Relaxed structures from a DFT study of Zr on Rh's site at the 1/2⟨110⟩ edge dislocation in Rh (Fm-3m)

They can include metastable forms and reference structures, such as a clean host or a free molecule. Learned potentials proposed many of the starting structures, and made any amorphous part.

The defect in the dipole's cell (Rh743Zr), relaxed in PBEsol with the first 506 atoms held:
744
Lattice="41.6992 0 0 0.0692 26.1953 2.3156 0 0 9.2623" pbc="T T T"
Rh 36.153 1.019 0.745
Rh 14 1.176 0.719
Rh 38.925 1.153 0.724
Rh 0.006 1.285 0.7
Rh 11.214 1.309 0.691
Rh 2.791 1.379 0.671
Rh 5.601 1.407 0.656
Rh 8.422 1.389 0.664
Rh 22.491 7.32 0.716
Rh 25.157 7.276 0.715
Rh 27.825 7.275 0.715
Rh 30.493 7.317 0.715
Rh 19.832 7.403 0.717
Rh 33.156 7.396 0.716
Rh 17.188 7.516 0.725
Rh 35.806 7.503 0.72
Rh 38.43 7.634 0.739
Rh 33.389 0.894 0.767
Rh 14.578 7.658 0.751
Rh 12.017 7.824 0.811
Rh 41.007 7.792 0.788
Rh 1.848 7.905 0.868
Rh 4.384 7.889 0.949
Rh 9.481 7.899 0.9
Rh 6.939 7.875 0.963
Rh 7.033 3.547 1.344
Rh 12.718 3.399 1.441
Rh 1.308 3.503 1.411
Rh 9.903 3.521 1.391
Rh 4.162 3.551 1.354
Rh 31.953 3.004 1.519
Rh 34.696 3.109 1.502
Rh 37.447 3.234 1.481
Rh 15.493 3.253 1.474
Rh 40.213 3.371 1.452
Rh 21.224 9.548 1.485
Rh 23.859 9.484 1.477
Rh 26.498 9.463 1.474
Rh 29.138 9.481 1.477
Rh 31.776 9.541 1.483
Rh 18.597 9.649 1.496
Rh 34.407 9.638 1.492
Rh 15.987 9.783 1.515
Rh 37.022 9.764 1.509
Rh 13.395 9.936 1.548
Rh 39.62 9.91 1.537
Rh 34.248 16.243 1.51
Rh 36.844 16.389 1.54
Rh 0.509 10.043 1.577
Rh 3.093 10.103 1.615
Rh 5.663 10.103 1.632
Rh 8.229 10.099 1.623
Rh 10.809 10.058 1.59
Rh 13.569 16.535 1.557
Rh 39.457 16.518 1.558
Rh 0.388 16.619 1.567
Rh 10.941 16.633 1.568
Rh 3.026 16.684 1.574
Rh 5.665 16.708 1.577
Rh 8.304 16.691 1.575
Rh 5.607 5.671 1.94
Rh 2.731 5.662 2.002
Rh 8.459 5.662 1.965
Rh 11.401 5.601 2.108
Rh 16.992 5.339 2.244
Rh 35.967 5.327 2.25
Rh 14.24 5.472 2.208
Rh 38.702 5.452 2.223
Rh 41.498 5.583 2.156
Rh 30.432 11.698 2.241
Rh 7.062 25.436 2.25
Rh 22.426 5.138 2.272
Rh 25.132 5.09 2.277
Rh 27.836 5.09 2.277
Rh 30.541 5.136 2.273
Rh 19.714 5.225 2.262
Rh 33.25 5.219 2.264
Rh 33.052 11.78 2.257
Rh 35.662 11.901 2.276
Rh 38.263 12.043 2.299
Rh 14.754 12.065 2.305
Rh 12.157 12.201 2.336
Rh 40.862 12.181 2.328
Rh 35.438 18.519 2.309
Rh 38.056 18.652 2.33
Rh 1.667 18.846 2.336
Rh 12.33 18.779 2.334
Rh 40.704 18.763 2.335
Rh 4.334 18.893 2.336
Rh 7.002 18.897 2.336
Rh 9.669 18.858 2.336
Rh 34.92 25 2.33
Rh 37.693 25.135 2.309
Rh 12.598 25.284 2.283
Rh 40.458 25.262 2.287
Rh 1.52 25.368 2.266
Rh 4.286 25.429 2.251
Rh 9.834 25.385 2.261
Rh 1.765 12.274 2.36
Rh 4.365 12.309 2.383
Rh 6.959 12.308 2.386
Rh 9.555 12.281 2.368
Rh 37.538 1.086 3.05
Rh 12.607 1.247 3.021
Rh 40.314 1.221 3.028
Rh 1.398 1.339 3
Rh 4.191 1.401 2.976
Rh 7.014 1.404 2.972
Rh 9.82 1.358 2.991
Rh 23.824 7.293 3.031
Rh 26.491 7.27 3.03
Rh 29.16 7.291 3.031
Rh 21.16 7.357 3.032
Rh 31.826 7.352 3.031
Rh 34.484 7.447 3.033
Rh 18.507 7.456 3.035
Rh 15.878 7.583 3.05
Rh 37.122 7.566 3.042
Rh 34.305 14.039 3.05
Rh 34.77 0.955 3.071
Rh 13.291 7.742 3.093
Rh 39.725 7.71 3.074
Rh 0.58 7.864 3.14
Rh 36.904 14.182 3.078
Rh 13.514 14.338 3.102
Rh 39.507 14.319 3.099
Rh 0.423 14.427 3.116
Rh 10.9 14.44 3.12
Rh 3.044 14.491 3.131
Rh 5.663 14.512 3.139
Rh 8.281 14.496 3.134
Rh 36.52 20.767 3.131
Rh 39.245 20.887 3.111
Rh 0.26 20.987 3.099
Rh 11.084 21.003 3.098
Rh 2.967 21.057 3.092
Rh 5.671 21.086 3.089
Rh 8.376 21.067 3.091
Rh 3.115 7.908 3.229
Rh 10.748 7.88 3.169
Rh 5.66 7.875 3.282
Rh 8.213 7.888 3.255
Rh 2.727 3.541 3.696
Rh 5.598 3.55 3.658
Rh 8.47 3.543 3.677
Rh 11.318 3.47 3.736
Rh 30.584 2.962 3.841
Rh 33.324 3.054 3.827
Rh 16.875 3.184 3.803
Rh 36.07 3.17 3.808
Rh 14.108 3.325 3.774
Rh 38.828 3.302 3.783
Rh 41.604 3.441 3.75
Rh 22.541 9.511 3.796
Rh 25.179 9.468 3.791
Rh 27.818 9.467 3.79
Rh 30.457 9.506 3.795
Rh 19.909 9.594 3.805
Rh 33.093 9.586 3.803
Rh 17.29 9.713 3.82
Rh 35.717 9.698 3.815
Rh 38.323 9.835 3.837
Rh 14.689 9.859 3.846
Rh 35.545 16.317 3.842
Rh 1.567 23.199 3.843
Rh 9.782 23.215 3.841
Rh 4.304 23.256 3.836
Rh 7.043 23.263 3.835
Rh 12.102 10.006 3.884
Rh 40.914 9.983 3.872
Rh 1.802 10.084 3.913
Rh 4.38 10.106 3.942
Rh 6.945 10.101 3.946
Rh 9.517 10.087 3.924
Rh 38.149 16.457 3.866
Rh 12.256 16.589 3.879
Rh 40.77 16.573 3.879
Rh 1.706 16.656 3.886
Rh 4.346 16.701 3.892
Rh 6.985 16.704 3.892
Rh 9.623 16.667 3.887
Rh 35.018 22.852 3.903
Rh 37.778 22.985 3.877
Rh 12.524 23.124 3.856
Rh 40.526 23.104 3.858
Rh 9.921 5.642 4.338
Rh 4.181 5.672 4.271
Rh 7.027 5.668 4.258
Rh 1.252 5.631 4.398
Rh 15.623 5.404 4.545
Rh 12.839 5.542 4.488
Rh 40.089 5.519 4.515
Rh 23.779 5.109 4.591
Rh 26.484 5.084 4.593
Rh 29.188 5.107 4.591
Rh 21.071 5.178 4.583
Rh 31.895 5.173 4.585
Rh 18.355 5.279 4.57
Rh 34.607 5.27 4.573
Rh 37.33 5.388 4.554
Rh 31.743 11.733 4.564
Rh 34.359 11.836 4.581
Rh 16.052 11.989 4.606
Rh 36.964 11.971 4.602
Rh 13.456 12.138 4.636
Rh 39.562 12.115 4.629
Rh 34.145 18.441 4.602
Rh 36.742 18.589 4.638
Rh 39.378 18.711 4.65
Rh 36.308 25.068 4.635
Rh 13.981 25.221 4.61
Rh 39.076 25.2 4.614
Rh 0.14 25.319 4.592
Rh 11.216 25.34 4.587
Rh 2.901 25.405 4.573
Rh 5.673 25.44 4.565
Rh 8.449 25.417 4.569
Rh 0.464 12.235 4.659
Rh 10.856 12.248 4.668
Rh 3.066 12.298 4.689
Rh 5.662 12.311 4.703
Rh 8.256 12.3 4.695
Rh 0.334 18.808 4.651
Rh 11.001 18.823 4.651
Rh 3 18.874 4.652
Rh 5.669 18.9 4.652
Rh 8.336 18.883 4.652
Rh 33.53 24.933 4.658
Rh 0.006 1.285 5.331
Rh 11.214 1.309 5.322
Rh 2.791 1.379 5.302
Rh 5.601 1.407 5.287
Rh 8.422 1.389 5.295
Rh 22.491 7.32 5.347
Rh 25.157 7.276 5.346
Rh 27.825 7.275 5.346
Rh 30.493 7.317 5.347
Rh 19.832 7.403 5.348
Rh 33.156 7.396 5.347
Rh 33.389 0.894 5.398
Rh 36.153 1.019 5.376
Rh 14 1.176 5.35
Rh 38.925 1.153 5.355
Rh 17.188 7.516 5.356
Rh 35.806 7.503 5.351
Rh 38.43 7.634 5.37
Rh 14.578 7.658 5.382
Rh 12.017 7.824 5.443
Rh 41.007 7.792 5.419
Rh 33.005 13.975 5.351
Rh 35.604 14.11 5.38
Rh 14.817 14.272 5.407
Rh 38.204 14.253 5.405
Rh 12.208 14.394 5.427
Rh 40.813 14.378 5.423
Rh 1.733 14.465 5.44
Rh 9.59 14.474 5.443
Rh 37.885 20.829 5.435
Rh 40.603 20.94 5.42
Rh 1.614 21.026 5.41
Rh 9.729 21.04 5.409
Rh 12.44 20.958 5.419
Rh 4.32 21.077 5.406
Rh 7.023 21.083 5.405
Rh 1.848 7.905 5.5
Rh 9.481 7.899 5.531
Rh 4.354 14.506 5.452
Rh 6.972 14.509 5.454
Rh 35.145 20.702 5.464
Rh 4.384 7.889 5.58
Rh 6.939 7.875 5.594
Rh 1.308 3.503 6.042
Rh 7.033 3.547 5.975
Rh 9.903 3.521 6.022
Rh 4.162 3.551 5.985
Rh 34.696 3.109 6.133
Rh 37.447 3.234 6.112
Rh 15.493 3.252 6.105
Rh 12.718 3.399 6.072
Rh 40.213 3.371 6.083
Rh 21.224 9.548 6.116
Rh 23.859 9.484 6.108
Rh 26.498 9.463 6.105
Rh 29.138 9.481 6.108
Rh 31.776 9.541 6.114
Rh 18.597 9.649 6.127
Rh 34.407 9.638 6.123
Rh 15.987 9.783 6.147
Rh 37.022 9.764 6.14
Rh 34.248 16.243 6.141
Rh 5.673 23.266 6.15
Rh 31.953 3.004 6.15
Rh 13.395 9.936 6.179
Rh 39.62 9.91 6.169
Rh 0.509 10.043 6.208
Rh 3.093 10.103 6.246
Rh 10.809 10.058 6.221
Rh 36.844 16.389 6.171
Rh 13.569 16.535 6.188
Rh 39.457 16.518 6.189
Rh 0.388 16.619 6.198
Rh 10.941 16.633 6.199
Rh 3.026 16.684 6.205
Rh 5.665 16.708 6.208
Rh 8.304 16.691 6.206
Rh 36.4 22.92 6.205
Rh 39.153 23.047 6.183
Rh 0.198 23.155 6.166
Rh 2.935 23.233 6.154
Rh 8.413 23.245 6.153
Rh 11.152 23.174 6.163
Rh 5.663 10.103 6.263
Rh 8.229 10.099 6.254
Rh 2.731 5.662 6.633
Rh 5.607 5.671 6.571
Rh 8.459 5.662 6.597
Rh 11.401 5.601 6.739
Rh 14.24 5.472 6.839
Rh 41.498 5.583 6.787
Rh 22.426 5.138 6.903
Rh 25.132 5.09 6.908
Rh 27.836 5.09 6.908
Rh 30.541 5.136 6.904
Rh 19.714 5.225 6.893
Rh 33.25 5.219 6.895
Rh 16.992 5.339 6.875
Rh 35.967 5.327 6.881
Rh 38.702 5.452 6.854
Rh 30.432 11.698 6.872
Rh 33.052 11.78 6.888
Rh 35.662 11.901 6.907
Rh 38.263 12.043 6.93
Rh 14.754 12.065 6.936
Rh 35.438 18.519 6.94
Rh 37.693 25.135 6.94
Rh 12.598 25.284 6.914
Rh 40.458 25.262 6.919
Rh 1.52 25.368 6.897
Rh 4.286 25.429 6.883
Rh 7.062 25.436 6.881
Rh 9.834 25.385 6.892
Rh 12.157 12.201 6.967
Rh 40.862 12.181 6.959
Rh 1.765 12.274 6.991
Rh 4.365 12.309 7.014
Rh 6.959 12.308 7.017
Rh 9.555 12.281 6.999
Rh 38.056 18.652 6.961
Rh 1.667 18.846 6.967
Rh 12.33 18.779 6.965
Rh 40.704 18.763 6.967
Rh 4.334 18.893 6.967
Rh 7.002 18.897 6.967
Rh 9.669 18.858 6.967
Rh 34.92 25 6.961
Rh 1.398 1.339 7.631
Rh 4.191 1.401 7.607
Rh 7.014 1.404 7.603
Rh 9.82 1.358 7.622
Rh 34.77 0.955 7.702
Rh 37.538 1.086 7.681
Rh 12.607 1.247 7.652
Rh 40.314 1.221 7.659
Rh 23.824 7.293 7.662
Rh 26.491 7.27 7.661
Rh 29.16 7.291 7.662
Rh 21.16 7.357 7.663
Rh 31.826 7.352 7.662
Rh 34.484 7.447 7.663
Rh 18.507 7.456 7.666
Rh 15.878 7.583 7.681
Rh 37.122 7.566 7.673
Rh 13.291 7.742 7.723
Rh 39.725 7.71 7.705
Rh 34.305 14.039 7.682
Rh 36.904 14.182 7.709
Rh 13.514 14.338 7.733
Rh 39.507 14.319 7.73
Rh 0.423 14.427 7.747
Rh 39.245 20.887 7.742
Rh 0.26 20.987 7.73
Rh 11.084 21.003 7.729
Rh 2.967 21.057 7.723
Rh 5.671 21.086 7.721
Rh 8.376 21.067 7.722
Rh 0.58 7.864 7.771
Rh 10.748 7.88 7.8
Rh 10.9 14.44 7.751
Rh 3.044 14.491 7.762
Rh 5.663 14.512 7.77
Rh 8.281 14.496 7.765
Rh 36.52 20.767 7.763
Rh 3.115 7.909 7.86
Rh 5.66 7.875 7.913
Rh 8.213 7.888 7.885
Rh 2.727 3.541 8.327
Rh 5.598 3.55 8.288
Rh 8.47 3.543 8.308
Rh 16.874 3.183 8.434
Rh 36.07 3.17 8.439
Rh 14.108 3.325 8.405
Rh 38.828 3.302 8.414
Rh 41.604 3.441 8.381
Rh 11.318 3.469 8.366
Rh 22.541 9.511 8.427
Rh 25.179 9.468 8.421
Rh 27.818 9.467 8.421
Rh 30.457 9.506 8.426
Rh 19.909 9.594 8.436
Rh 33.093 9.586 8.434
Rh 35.717 9.698 8.446
Rh 30.584 2.962 8.472
Rh 33.324 3.054 8.457
Rh 17.29 9.713 8.451
Rh 38.323 9.835 8.468
Rh 14.689 9.859 8.477
Rh 12.102 10.006 8.515
Rh 40.914 9.983 8.503
Rh 1.802 10.084 8.544
Rh 35.545 16.317 8.473
Rh 38.149 16.457 8.497
Rh 12.256 16.589 8.51
Rh 40.77 16.573 8.51
Rh 1.706 16.656 8.517
Rh 4.346 16.701 8.523
Rh 6.985 16.704 8.523
Rh 9.623 16.667 8.518
Rh 35.018 22.852 8.534
Rh 37.778 22.985 8.508
Rh 12.524 23.124 8.487
Rh 40.526 23.104 8.489
Rh 1.567 23.199 8.474
Rh 9.782 23.215 8.472
Rh 4.304 23.256 8.467
Rh 7.043 23.263 8.466
Rh 4.38 10.106 8.573
Rh 6.945 10.101 8.577
Rh 9.517 10.087 8.555
Rh 4.181 5.672 8.902
Rh 7.027 5.668 8.889
Rh 1.251 5.631 9.029
Rh 9.921 5.642 8.969
Rh 12.839 5.542 9.119
Rh 40.089 5.519 9.145
Rh 23.779 5.109 9.221
Rh 26.484 5.084 9.224
Rh 29.188 5.107 9.222
Rh 21.071 5.178 9.214
Rh 31.895 5.173 9.216
Rh 18.355 5.279 9.201
Rh 34.607 5.27 9.204
Rh 15.623 5.404 9.176
Rh 37.33 5.388 9.185
Rh 31.743 11.733 9.195
Rh 34.359 11.836 9.212
Rh 16.052 11.989 9.237
Rh 36.964 11.971 9.233
Rh 34.145 18.441 9.233
Rh 13.981 25.221 9.241
Rh 39.076 25.2 9.245
Rh 0.14 25.319 9.223
Rh 11.216 25.34 9.218
Rh 2.901 25.405 9.204
Rh 5.673 25.44 9.196
Rh 8.449 25.417 9.2
Rh 13.456 12.138 9.266
Rh 39.562 12.115 9.259
Rh 0.464 12.235 9.29
Rh 10.856 12.248 9.299
Rh 3.066 12.298 9.32
Rh 5.662 12.311 9.334
Rh 8.256 12.3 9.326
Rh 36.742 18.589 9.269
Rh 39.378 18.711 9.28
Rh 0.334 18.808 9.282
Rh 11.001 18.823 9.282
Rh 3 18.874 9.282
Rh 5.669 18.9 9.283
Rh 8.336 18.883 9.282
Rh 33.53 24.933 9.288
Rh 36.308 25.068 9.266
Rh 33.005 13.975 9.982
Rh 35.604 14.11 10.011
Rh 14.817 14.272 10.038
Rh 38.204 14.253 10.035
Rh 1.614 21.026 10.041
Rh 9.729 21.04 10.04
Rh 12.44 20.958 10.05
Rh 4.32 21.078 10.036
Rh 7.023 21.083 10.036
Rh 12.208 14.394 10.057
Rh 40.813 14.378 10.054
Rh 1.733 14.465 10.071
Rh 4.354 14.506 10.083
Rh 6.972 14.509 10.085
Rh 9.59 14.474 10.074
Rh 35.145 20.702 10.095
Rh 37.885 20.829 10.066
Rh 40.603 20.94 10.051
Rh 36.4 22.92 10.836
Rh 39.153 23.047 10.813
Rh 0.198 23.155 10.796
Rh 2.935 23.233 10.785
Rh 8.413 23.245 10.784
Rh 11.152 23.174 10.794
Rh 5.673 23.266 10.781
Rh 16.774 1.039 0.741
Rh 25.082 0.735 0.791
Rh 27.862 0.738 0.796
Rh 22.316 0.798 0.778
Rh 30.632 0.796 0.787
Rh 19.546 0.906 0.761
Rh 23.947 16.064 1.439
Rh 26.511 16.06 1.421
Rh 29.081 16.062 1.435
Rh 23.739 2.929 1.528
Rh 26.478 2.903 1.53
Rh 29.214 2.928 1.527
Rh 20.998 3.01 1.515
Rh 18.253 3.119 1.497
Rh 21.36 16.105 1.472
Rh 31.663 16.115 1.471
Rh 18.777 16.259 1.514
Rh 16.183 16.407 1.542
Rh 25.246 18.303 2.1
Rh 27.794 18.275 2.097
Rh 22.575 11.699 2.244
Rh 25.195 11.659 2.232
Rh 27.813 11.659 2.231
Rh 22.682 18.206 2.214
Rh 30.33 18.26 2.176
Rh 19.957 11.787 2.26
Rh 17.351 11.916 2.279
Rh 20.169 18.376 2.257
Rh 32.866 18.361 2.256
Rh 17.595 18.537 2.312
Rh 14.975 18.669 2.33
Rh 18.133 25.021 2.326
Rh 15.362 25.158 2.305
Rh 23.718 24.782 2.373
Rh 26.578 24.786 2.398
Rh 29.361 24.788 2.38
Rh 20.896 24.909 2.356
Rh 32.144 24.875 2.355
Rh 15.388 1.107 3.047
Rh 21.31 13.922 3.024
Rh 23.915 13.863 2.994
Rh 26.509 13.853 2.983
Rh 29.104 13.866 2.992
Rh 31.706 13.923 3.02
Rh 26.472 0.728 3.112
Rh 20.932 0.845 3.086
Rh 23.697 0.754 3.103
Rh 29.25 0.761 3.111
Rh 32.011 0.841 3.093
Rh 18.162 0.97 3.068
Rh 18.712 14.053 3.054
Rh 16.117 14.201 3.08
Rh 16.507 20.787 3.129
Rh 13.791 20.906 3.109
Rh 33.759 20.636 3.174
Rh 19.264 20.652 3.16
Rh 22.156 20.514 3.337
Rh 30.891 20.531 3.301
Rh 27.974 20.495 3.406
Rh 25.148 20.501 3.451
Rh 25.228 16.064 3.744
Rh 27.794 16.057 3.74
Rh 25.107 2.911 3.843
Rh 27.846 2.91 3.845
Rh 22.37 2.966 3.836
Rh 19.627 3.062 3.822
Rh 22.657 16.05 3.788
Rh 30.37 16.078 3.767
Rh 20.07 16.18 3.811
Rh 32.955 16.172 3.806
Rh 17.482 16.335 3.845
Rh 14.879 16.475 3.867
Rh 20.805 22.723 3.926
Rh 32.246 22.716 3.936
Rh 18.027 22.872 3.897
Rh 15.267 23.007 3.875
Rh 23.651 22.611 3.977
Rh 26.561 22.625 4.014
Rh 29.416 22.626 3.986
Rh 23.969 18.275 4.438
Rh 26.519 18.289 4.403
Rh 29.063 18.26 4.447
Rh 26.504 11.655 4.544
Rh 21.435 18.287 4.544
Rh 31.596 18.294 4.535
Rh 21.265 11.737 4.568
Rh 23.885 11.674 4.553
Rh 29.123 11.673 4.551
Rh 18.652 11.848 4.585
Rh 18.89 18.461 4.609
Rh 16.291 18.606 4.639
Rh 13.656 18.728 4.648
Rh 16.748 25.089 4.631
Rh 22.318 24.82 4.667
Rh 25.13 24.759 4.689
Rh 27.962 24.771 4.709
Rh 30.753 24.823 4.683
Rh 19.527 24.948 4.656
Rh 22.612 13.887 5.326
Rh 25.213 13.857 5.3
Rh 27.806 13.855 5.299
Rh 30.405 13.887 5.32
Rh 25.083 0.736 5.425
Rh 27.861 0.736 5.427
Rh 22.313 0.797 5.411
Rh 30.63 0.795 5.418
Rh 19.549 0.904 5.391
Rh 16.777 1.038 5.372
Rh 20.011 13.983 5.356
Rh 17.415 14.128 5.384
Rh 15.15 20.848 5.433
Rh 20.605 20.575 5.513
Rh 32.344 20.576 5.537
Rh 17.873 20.722 5.458
Rh 23.679 20.505 5.712
Rh 26.605 20.498 5.738
Rh 29.419 20.505 5.69
Rh 20.999 3.01 6.145
Rh 18.252 3.121 6.128
Rh 21.363 16.118 6.112
Rh 23.948 16.063 6.074
Rh 26.515 16.059 6.055
Rh 29.082 16.062 6.065
Rh 31.663 16.115 6.101
Rh 18.778 16.259 6.146
Rh 23.739 2.932 6.157
Rh 26.477 2.903 6.16
Rh 29.215 2.931 6.159
Rh 16.183 16.408 6.174
Rh 19.41 22.804 6.233
Rh 33.636 22.784 6.233
Rh 16.644 22.942 6.201
Rh 13.893 23.068 6.18
Rh 22.208 22.646 6.255
Rh 25.113 22.609 6.321
Rh 27.994 22.628 6.331
Rh 30.839 22.66 6.274
Rh 25.247 18.284 6.718
Rh 27.797 18.275 6.734
Rh 22.705 18.26 6.802
Rh 30.331 18.258 6.807
Rh 22.575 11.699 6.874
Rh 25.195 11.659 6.862
Rh 27.813 11.66 6.862
Rh 19.957 11.787 6.891
Rh 17.351 11.918 6.911
Rh 20.174 18.373 6.902
Rh 32.867 18.361 6.888
Rh 17.599 18.537 6.945
Rh 15.363 25.157 6.936
Rh 14.977 18.669 6.961
Rh 23.721 24.799 6.979
Rh 26.538 24.76 7.02
Rh 29.361 24.79 7.014
Rh 20.93 24.878 6.977
Rh 32.142 24.874 6.985
Rh 18.136 25.02 6.958
Rh 23.913 13.859 7.625
Rh 26.511 13.85 7.613
Rh 29.105 13.866 7.623
Rh 26.471 0.73 7.74
Rh 20.931 0.849 7.715
Rh 23.697 0.755 7.733
Rh 29.247 0.759 7.738
Rh 32.011 0.841 7.724
Rh 18.162 0.97 7.696
Rh 15.388 1.107 7.677
Rh 21.31 13.924 7.655
Rh 31.706 13.924 7.651
Rh 18.712 14.053 7.685
Rh 16.117 14.202 7.712
Rh 13.791 20.905 7.74
Rh 33.758 20.636 7.806
Rh 19.273 20.655 7.8
Rh 16.509 20.786 7.756
Rh 22.102 20.53 7.879
Rh 30.895 20.531 7.923
Rh 25.143 20.489 8.033
Rh 27.977 20.497 8.046
Rh 25.241 16.022 8.374
Rh 22.652 16.068 8.403
Rh 27.799 16.06 8.372
Rh 30.372 16.078 8.398
Rh 20.07 16.181 8.443
Rh 32.956 16.172 8.437
Rh 25.108 2.91 8.475
Rh 27.847 2.911 8.476
Rh 22.37 2.965 8.468
Rh 19.626 3.064 8.453
Rh 17.483 16.336 8.477
Rh 14.879 16.475 8.498
Rh 18.026 22.871 8.531
Rh 15.267 23.007 8.505
Rh 23.644 22.622 8.588
Rh 29.425 22.626 8.622
Rh 20.824 22.725 8.567
Rh 32.245 22.717 8.566
Rh 26.531 22.614 8.656
Rh 23.986 18.225 9.034
Rh 26.516 18.287 9.035
Rh 29.065 18.259 9.081
Rh 21.265 11.738 9.198
Rh 23.885 11.673 9.183
Rh 26.505 11.653 9.176
Rh 29.123 11.673 9.182
Rh 18.652 11.847 9.216
Rh 21.456 18.307 9.184
Rh 31.597 18.293 9.166
Rh 18.895 18.463 9.242
Rh 16.292 18.605 9.27
Rh 13.656 18.727 9.279
Rh 22.324 24.824 9.307
Rh 25.12 24.761 9.328
Rh 27.955 24.765 9.331
Rh 30.754 24.824 9.316
Rh 19.531 24.949 9.282
Rh 16.748 25.089 9.263
Rh 25.213 13.85 9.935
Rh 27.807 13.855 9.931
Rh 22.613 13.889 9.955
Rh 30.405 13.887 9.952
Rh 20.009 13.979 9.986
Rh 17.415 14.127 10.015
Rh 20.647 20.589 10.15
Rh 17.857 20.72 10.087
Rh 15.15 20.848 10.064
Rh 32.34 20.577 10.169
Zr 23.62 20.479 10.321
Rh 29.451 20.506 10.314
Rh 26.571 20.496 10.365
Rh 16.644 22.943 10.833
Rh 13.893 23.068 10.811
Rh 22.194 22.677 10.905
Rh 30.843 22.664 10.909
Rh 19.409 22.8 10.857
Rh 33.636 22.784 10.865
Rh 25.124 22.63 10.961
Rh 27.99 22.616 10.95
